Relaxed point defects in MgCdSi2As4 (I-4)

Each is one defect in a periodic cell, named by the atoms that it adds and removes. Nearby atoms may have rearranged, and its site needn't be the most stable one. Unless it was free, the lattice is the bulk crystal's, which may come from another functional.

One interstitial H atom (As24Cd6HMg6Si12, charge +1), relaxed in r2SCAN+rVV10:
49
Lattice="-8.8478 2.9493 -5.3837 -2.9493 8.8478 5.3837 2.9493 8.8478 -5.3837" pbc="T T T"
Cd -5.868 8.826 -8.095
Si -2.843 11.712 -8.026
Cd -6.281 15.016 -7.795
As -7.364 7.131 -6.708
As -4.375 10.516 -6.711
As -7.408 12.993 -6.67
Si -5.786 5.928 -5.47
Mg -2.911 8.845 -5.366
Mg 2.879 8.841 -5.353
Mg -8.791 8.872 -5.43
Si -5.843 11.792 -5.388
As -6.962 4.284 -4.157
As -4.61 7.383 -4.057
As -7.116 10.302 -4.086
As -1.228 10.314 -4.05
As -4.603 13.295 -4.077
As -7.125 16.18 -4.088
As 1.243 7.362 -4.035
H -7.382 5.337 -3.12
Cd -2.903 5.879 -2.709
Si -5.882 8.845 -2.727
Si -0.01 8.83 -2.702
Cd -8.833 11.778 -2.725
Cd -2.928 11.807 -2.683
Si -5.856 14.744 -2.722
Cd -2.931 17.697 -2.645
As -7.3 13.466 -1.376
As -1.44 1.72 -1.299
As -4.412 4.213 -1.312
As -7.326 7.61 -1.318
As -1.453 7.591 -1.325
As -10.331 10.141 -1.293
As -4.431 10.09 -1.345
As -1.419 13.498 -1.32
As -4.43 15.987 -1.308
Si -2.939 2.96 0.01
Mg -5.873 5.908 0.005
Si -2.951 8.844 -0.015
Si -8.839 8.858 0.001
Mg -5.862 11.787 -0.017
Mg -0.015 11.777 0.024
Si -2.934 14.724 -0.008
As -1.732 4.559 1.257
As -4.217 7.386 1.327
As -7.539 10.317 1.311
As -1.698 10.32 1.321
As -4.173 13.224 1.314
Si -2.965 5.959 2.698
Si -2.928 11.778 2.685

One interstitial H atom (As24Cd6HMg6Si12, charge -1), loosely relaxed in r2SCAN+rVV10:
49
Lattice="-8.8478 2.9493 -5.3837 -2.9493 8.8478 5.3837 2.9493 8.8478 -5.3837" pbc="T T T"
Cd -5.919 14.774 -8.061
Cd -5.997 8.785 -7.951
As -7.526 6.951 -6.854
As -4.427 10.565 -6.704
As -7.412 13.082 -6.667
Si -5.951 5.933 -5.462
Mg -8.765 8.743 -5.477
Mg -2.957 8.895 -5.36
Si -5.909 11.815 -5.368
Si -5.89 17.719 -5.351
Mg -8.782 2.972 -5.303
Si -0.011 11.818 -5.318
Mg -8.855 14.804 -5.337
As -4.686 7.419 -4.104
As -7.182 10.299 -4.079
As -7.126 4.456 -4.026
As 1.298 7.45 -4.018
As -1.281 10.341 -3.999
As -4.658 13.323 -4.046
As -7.156 16.246 -4.009
Si -5.904 2.979 -2.677
Cd -3.014 5.939 -2.724
Si -5.91 8.857 -2.716
Si -0.006 8.868 -2.674
Cd -8.826 11.833 -2.682
Si -5.923 14.753 -2.664
Cd -2.97 11.86 -2.64
Cd -2.958 17.77 -2.615
As -4.412 10.063 -1.351
As -4.437 4.213 -1.288
As -1.425 7.536 -1.341
As -7.347 7.616 -1.299
As -10.323 10.132 -1.293
As -7.325 13.473 -1.27
As -1.448 13.56 -1.292
As -4.465 16.041 -1.317
As -1.476 1.672 -1.147
Mg -5.884 5.928 0.034
Si -2.905 8.8 -0.036
Si -2.923 14.862 0.006
Mg -5.787 11.755 0.061
As -4.232 13.411 1.238
As -1.695 4.498 1.341
As -1.679 10.308 1.268
As -7.597 10.385 1.344
As -4.206 7.404 1.361
H -4.431 10.75 1.496
Si -3.375 11.507 2.346
Si -2.941 5.949 2.706

One interstitial H atom (As24Cd6HMg6Si12, atomic moments summing to 0.5 μB), loosely relaxed in r2SCAN+rVV10:
49
Lattice="-8.8478 2.9493 -5.3837 -2.9493 8.8478 5.3837 2.9493 8.8478 -5.3837" pbc="T T T"
Mg -5.843 11.795 -10.703
Si -2.97 11.818 -8.053
Cd -5.921 14.772 -8.056
Cd -5.971 8.808 -7.965
As -7.485 6.955 -6.867
As -4.432 10.563 -6.693
As -7.412 13.082 -6.664
Mg -8.757 8.741 -5.478
Si -5.942 5.925 -5.431
Mg -2.962 8.889 -5.363
Si -5.912 11.818 -5.365
Si -0.024 11.827 -5.316
Mg -8.851 14.806 -5.34
Mg -2.947 14.77 -5.349
Si -5.889 17.714 -5.349
As -4.688 7.428 -4.094
As -7.18 10.296 -4.084
As -7.145 4.444 -4.029
As 1.276 7.443 -4.014
As -1.285 10.331 -4.009
As -4.658 13.315 -4.042
As -7.158 16.242 -4.008
Cd -3.056 5.959 -2.676
Si -5.916 8.861 -2.709
Si -0.014 8.875 -2.669
Cd -8.836 11.809 -2.685
Si -5.914 14.754 -2.67
Cd -2.974 11.848 -2.644
As -4.456 4.207 -1.285
As -1.419 7.534 -1.333
As -7.347 7.617 -1.299
As -10.326 10.122 -1.294
As -4.418 10.064 -1.337
As -7.322 13.468 -1.273
As -1.447 13.546 -1.303
As -4.464 16.049 -1.325
As -1.471 1.698 -1.182
Si -2.908 8.793 -0.04
Si -2.92 14.861 -0.026
Mg -5.786 11.758 0.086
As -1.688 4.491 1.33
As -4.201 7.388 1.349
As -1.675 10.296 1.255
As -7.605 10.391 1.346
As -4.211 13.463 1.314
H -4.414 10.798 1.47
Si -3.335 11.535 2.349
Si -2.938 5.939 2.701
Cd -5.899 8.902 2.734
